Relaxed crystal structures

LaMnSiN (P4/nmm), relaxed in r2SCAN:
{"group": "P4/nmm", "origin": 2, "cell": {"a": 3.852, "c": 8.732}, "sites": [["La", "2c", 0.25, 0.25, 0.6546], ["Mn", "2a", 0.75, 0.25, 0], ["Si", "2c", 0.25, 0.25, 0.1678], ["N", "2c", 0.25, 0.25, 0.3707]]}

La2MnSiN4 (P2221), relaxed in r2SCAN:
{"group": "P222_1", "cell": {"a": 5.621, "b": 7.443, "c": 5.418}, "sites": [["La", "2d", 0.5, 0.8695, 0.25], ["La", "2c", 0, 0.63, 0.25], ["Mn", "2c", 0, 0.1247, 0.25], ["Si", "2d", 0.5, 0.3858, 0.25], ["N", "2a", 0.1961, 0, 0], ["N", "2b", 0.3493, 0.5, 0], ["N", "4e", 0.2683, 0.282, 0.4127]]}

La2MnSiN4 (I-4), relaxed in r2SCAN:
{"group": "I-4", "cell": {"a": 5.652, "c": 7.029}, "sites": [["La", "2b", 0, 0, 0.5], ["La", "2d", 0, 0.5, 0.75], ["Mn", "2a", 0, 0, 0], ["Si", "2c", 0, 0.5, 0.25], ["N", "8g", 0.1647, 0.283, 0.1257]]}

LaMnSiN3 (C2/m), relaxed in r2SCAN:
{"group": "C2/m", "cell": {"a": 5.746, "b": 9.633, "c": 6.408, "beta": 101.6}, "sites": [["La", "4g", 0, 0.3171, 0], ["Mn", "4h", 0, 0.2525, 0.5], ["Si", "4i", 0.1131, 0, 0.192], ["N", "8j", 0.2097, 0.1582, 0.2986], ["N", "4i", 0.1948, 0, 0.9302]]}

LaCr2SiN (Cmcm), relaxed in r2SCAN:
{"group": "Cmcm", "cell": {"a": 3.98, "b": 11.154, "c": 7.236}, "sites": [["La", "4c", 0, 0.4543, 0.25], ["Cr", "8f", 0, 0.1643, 0.0631], ["Si", "4c", 0, 0.7293, 0.25], ["N", "4a", 0, 0, 0]]}

LaCrSiN (P4/nmm), relaxed in r2SCAN:
{"group": "P4/nmm", "origin": 2, "cell": {"a": 3.923, "c": 8.768}, "sites": [["La", "2c", 0.25, 0.25, 0.6524], ["Cr", "2a", 0.75, 0.25, 0], ["Si", "2c", 0.25, 0.25, 0.1718], ["N", "2c", 0.25, 0.25, 0.3735]]}

LaMnSiN3 (Cm), relaxed in r2SCAN:
{"group": "Cm", "cell": {"a": 5.599, "b": 10.022, "c": 5.657, "beta": 91.59}, "sites": [["La", "2a", 0.342, 0, 0.468], ["La", "2a", 0.7583, 0, 1.0024], ["Mn", "4b", 0.2123, 0.1864, 0.0176], ["Si", "4b", 0.8781, 0.1751, 0.5219], ["N", "4b", 0.1403, 0.2349, 0.3918], ["N", "4b", 0.9046, 0.1936, 0.8204], ["N", "2a", 0.8393, 0, 0.4597], ["N", "2a", 0.3201, 0, 1.0611]]}

LaMnSiN3 (Cm), relaxed in HSE06:
{"group": "Cm", "cell": {"a": 5.621, "b": 10.06, "c": 5.676, "beta": 91.66}, "sites": [["La", "2a", 0.342, 0, 0.468], ["La", "2a", 0.7614, 0, 0.008], ["Mn", "4b", 0.2152, 0.1861, 0.0204], ["Si", "4b", 0.8783, 0.1745, 0.5258], ["N", "4b", 0.1409, 0.2344, 0.3972], ["N", "4b", 0.9038, 0.1897, 0.8231], ["N", "2a", 0.8403, 0, 0.4578], ["N", "2a", 0.3369, 0, 0.0706]]}
